Relaxed surfaces of CuZnAu2 (Fm-3m)

Miller indices refer to the conventional cell with roughly a = 6.2 Å. A slab's termination, or an adsorbate's site, needn't be the most stable one. Unless it was free, the lattice is the bulk crystal's, which may come from another functional.

A (110) slab (8 Au, 4 Cu and 4 Zn atoms), relaxed in RPBE:
16
Lattice="4.4931 0 0 0 6.3542 0 0 0 20.9596" pbc="T T F"
Au 2.247 1.602 7.04
Au 2.247 4.752 7.04
Zn 0 3.177 7.12
Cu 0 0 7.278
Zn 2.247 0 9.206
Cu 2.247 3.177 9.263
Au 0 1.618 9.478
Au 0 4.736 9.478
Au 2.247 1.559 11.481
Au 2.247 4.795 11.481
Cu 0 0 11.696
Zn 0 3.177 11.754
Cu 2.247 3.177 13.682
Zn 2.247 0 13.84
Au 0 1.575 13.92
Au 0 4.779 13.92

A (110) slab with O added as an adsorbate (16 Au, 8 Cu, 1 O and 8 Zn atoms), relaxed in RPBE with the first 16 atoms held:
33
Lattice="4.4931 6.3542 0 -4.4931 6.3542 0 0 0 20.9596" pbc="T T F"
Au -2.247 4.752 5.79
Au 2.247 4.752 5.79
Au -2.247 7.956 5.79
Au 2.247 7.956 5.79
Zn 0 3.177 5.87
Zn 0 9.531 5.87
Cu 0 0 6.028
Cu 0 6.354 6.028
Cu -2.247 3.177 8.013
Cu 2.247 3.177 8.013
Zn -2.247 6.354 7.956
Zn 2.247 6.354 7.956
Au 0 1.618 8.228
Au 0 4.736 8.228
Au 0 7.972 8.228
Au 0 11.091 8.228
Au -2.271 4.809 10.223
Au 2.269 4.783 10.241
Au -2.28 7.804 10.236
Au 2.199 8.037 10.282
Zn 0.008 3.209 10.445
Cu 0.016 6.332 10.413
Cu 4.446 6.359 10.465
Zn -0.046 9.531 10.483
Cu 1.979 3.026 12.413
Cu 2.021 9.623 12.544
Au -0.296 1.667 12.61
Au -0.058 4.785 12.632
Zn 2.005 6.453 12.561
Au -0.235 7.871 12.619
Au -0.512 11.086 12.65
Zn -2.495 6.486 12.765
O -2.978 4.808 13.581

A (110) slab with O added as an adsorbate (16 Au, 8 Cu, 1 O and 8 Zn atoms), relaxed in RPBE with the first 16 atoms held:
33
Lattice="4.4931 6.3542 0 -4.4931 6.3542 0 0 0 20.9596" pbc="T T F"
Au -2.247 4.752 5.79
Au 2.247 4.752 5.79
Au -2.247 7.956 5.79
Au 2.247 7.956 5.79
Zn 0 3.177 5.87
Zn 0 9.531 5.87
Cu 0 0 6.028
Cu 0 6.354 6.028
Cu -2.247 3.177 8.013
Cu 2.247 3.177 8.013
Zn -2.247 6.354 7.956
Zn 2.247 6.354 7.956
Au 0 1.618 8.228
Au 0 4.736 8.228
Au 0 7.972 8.228
Au 0 11.091 8.228
Au -2.264 4.847 10.243
Au 2.253 4.785 10.193
Au -2.264 7.861 10.243
Au 2.253 7.923 10.193
Zn 0.006 3.153 10.487
Cu -0.014 6.354 10.511
Cu 4.468 6.354 10.515
Zn 0.006 9.555 10.487
Cu -1.902 3.231 12.387
Cu -1.902 9.478 12.387
Zn 2.533 6.354 12.491
Au 0.411 4.703 12.672
Zn -1.681 6.354 12.654
Au 0.411 8.005 12.672
Au 0.2 1.756 12.77
Au 0.2 10.953 12.77
O -3.288 6.354 13.658

A (110) slab with O added as an adsorbate (16 Au, 8 Cu, 1 O and 8 Zn atoms), relaxed in RPBE with the first 16 atoms held:
33
Lattice="4.4931 6.3542 0 -4.4931 6.3542 0 0 0 20.9596" pbc="T T F"
Au -2.247 4.752 5.79
Au 2.247 4.752 5.79
Au -2.247 7.956 5.79
Au 2.247 7.956 5.79
Zn 0 3.177 5.87
Zn 0 9.531 5.87
Cu 0 0 6.028
Cu 0 6.354 6.028
Cu -2.247 3.177 8.013
Cu 2.247 3.177 8.013
Zn -2.247 6.354 7.956
Zn 2.247 6.354 7.956
Au 0 1.618 8.228
Au 0 4.736 8.228
Au 0 7.972 8.228
Au 0 11.091 8.228
Au -2.259 4.753 10.145
Au -2.268 7.926 10.158
Au 2.237 4.85 10.293
Au 2.271 7.888 10.303
Zn 0.031 3.263 10.465
Cu -0.025 6.345 10.5
Zn 0.006 9.458 10.467
Cu -4.479 6.358 10.595
Cu -1.844 3.323 12.427
Cu -1.86 9.455 12.358
Au -1.951 6.289 12.562
Au 0.337 1.858 12.679
Zn 2.85 6.371 12.655
Au 0.306 10.928 12.671
Au 0.337 8.038 12.765
Zn 0.251 4.637 13.061
O 1.26 6.138 13.673

A (110) slab with O2H added as an adsorbate (16 Au, 8 Cu, 1 H, 2 O and 8 Zn atoms), relaxed in RPBE with the first 16 atoms held:
35
Lattice="4.4931 6.3542 0 -4.4931 6.3542 0 0 0 20.9596" pbc="T T F"
Au -2.247 4.752 5.79
Au 2.247 4.752 5.79
Au -2.247 7.956 5.79
Au 2.247 7.956 5.79
Zn 0 3.177 5.87
Zn 0 9.531 5.87
Cu 0 0 6.028
Cu 0 6.354 6.028
Cu -2.247 3.177 8.013
Cu 2.247 3.177 8.013
Zn -2.247 6.354 7.956
Zn 2.247 6.354 7.956
Au 0 1.618 8.228
Au 0 4.736 8.228
Au 0 7.972 8.228
Au 0 11.091 8.228
Au -2.259 4.787 10.197
Au 2.244 7.839 10.211
Au -2.244 7.992 10.238
Au 2.257 4.791 10.318
Cu 0.024 0.034 10.399
Cu -0.005 6.331 10.424
Zn 0.006 3.193 10.504
Zn 0.008 9.494 10.513
Cu 2.068 9.378 12.415
Cu -2.289 9.443 12.531
Au 0.134 11.204 12.549
Au -0.477 4.807 12.603
Au -0.188 1.591 12.659
Zn 2.173 6.314 12.738
Zn -2.407 6.613 12.679
Au -0.056 7.819 12.68
O 1.895 4.602 13.877
O 2.51 4.556 15.255
H 1.699 4.388 15.774

A (110) slab with O2H added as an adsorbate (16 Au, 8 Cu, 1 H, 2 O and 8 Zn atoms), relaxed in RPBE with the first 16 atoms held:
35
Lattice="4.4931 6.3542 0 -4.4931 6.3542 0 0 0 20.9596" pbc="T T F"
Au -2.247 4.752 5.79
Au 2.247 4.752 5.79
Au -2.247 7.956 5.79
Au 2.247 7.956 5.79
Zn 0 3.177 5.87
Zn 0 9.531 5.87
Cu 0 0 6.028
Cu 0 6.354 6.028
Cu -2.247 3.177 8.013
Cu 2.247 3.177 8.013
Zn -2.247 6.354 7.956
Zn 2.247 6.354 7.956
Au 0 1.618 8.228
Au 0 4.736 8.228
Au 0 7.972 8.228
Au 0 11.091 8.228
Au 2.235 4.796 10.228
Au -2.233 7.826 10.214
Au 2.242 7.972 10.215
Cu -0.016 0.03 10.392
Au -2.24 4.784 10.36
Zn -0.024 9.525 10.445
Zn 0.005 3.163 10.482
Cu 0.007 6.327 10.454
Cu -2.072 9.396 12.408
Cu -2.118 3.07 12.517
Au -0.013 11.186 12.532
Au 0.401 4.701 12.616
Zn 2.383 6.503 12.589
Au 0.122 7.945 12.612
Au 0.156 1.569 12.672
Zn -2.142 6.408 12.74
O -1.326 5.34 14.265
O -2.134 4.096 14.515
H -1.54 3.639 15.144

A (110) slab with O2H added as an adsorbate (16 Au, 8 Cu, 1 H, 2 O and 8 Zn atoms), relaxed in RPBE with the first 16 atoms held:
35
Lattice="4.4931 6.3542 0 -4.4931 6.3542 0 0 0 20.9596" pbc="T T F"
Au -2.247 4.752 5.79
Au 2.247 4.752 5.79
Au -2.247 7.956 5.79
Au 2.247 7.956 5.79
Zn 0 3.177 5.87
Zn 0 9.531 5.87
Cu 0 0 6.028
Cu 0 6.354 6.028
Cu -2.247 3.177 8.013
Cu 2.247 3.177 8.013
Zn -2.247 6.354 7.956
Zn 2.247 6.354 7.956
Au 0 1.618 8.228
Au 0 4.736 8.228
Au 0 7.972 8.228
Au 0 11.091 8.228
Au -2.269 4.795 10.223
Au 2.233 7.843 10.195
Au 2.261 4.789 10.342
Au -2.22 8.029 10.253
Zn -0.029 3.14 10.435
Cu -0.038 6.341 10.376
Cu 0.013 0.02 10.454
Zn 0.025 9.547 10.536
Cu -2.1 3.055 12.399
Au 0.008 4.734 12.537
Zn -2.065 6.493 12.574
Au 0.223 7.799 12.613
Cu -2.029 9.449 12.577
Au 0.397 11.227 12.643
Au 0.161 1.62 12.67
Zn 2.471 6.399 12.673
O -1.287 10.364 14.202
O 2.499 5.274 14.624
H 1.605 4.931 14.838

A (110) slab (16 Au, 8 Cu and 8 Zn atoms), relaxed in RPBE with the first 16 atoms held:
32
Lattice="4.4931 6.3542 0 -4.4931 6.3542 0 0 0 20.9596" pbc="T T F"
Au -2.247 4.752 5.79
Au 2.247 4.752 5.79
Au -2.247 7.956 5.79
Au 2.247 7.956 5.79
Zn 0 3.177 5.87
Zn 0 9.531 5.87
Cu 0 0 6.028
Cu 0 6.354 6.028
Cu -2.247 3.177 8.013
Cu 2.247 3.177 8.013
Zn -2.247 6.354 7.956
Zn 2.247 6.354 7.956
Au 0 1.618 8.228
Au 0 4.736 8.228
Au 0 7.972 8.228
Au 0 11.091 8.228
Au -2.25 4.795 10.221
Au 2.246 4.792 10.218
Au -2.248 7.916 10.218
Au 2.243 7.911 10.217
Cu 0 0.003 10.458
Zn -0.002 3.175 10.495
Cu -0.001 6.352 10.456
Zn 0.002 9.528 10.5
Cu 2.129 3.178 12.433
Cu 2.127 9.527 12.43
Zn -2.364 6.35 12.557
Zn 2.128 6.357 12.565
Au -0.112 1.589 12.67
Au -0.106 4.76 12.668
Au -0.119 7.936 12.668
Au -0.119 11.121 12.667
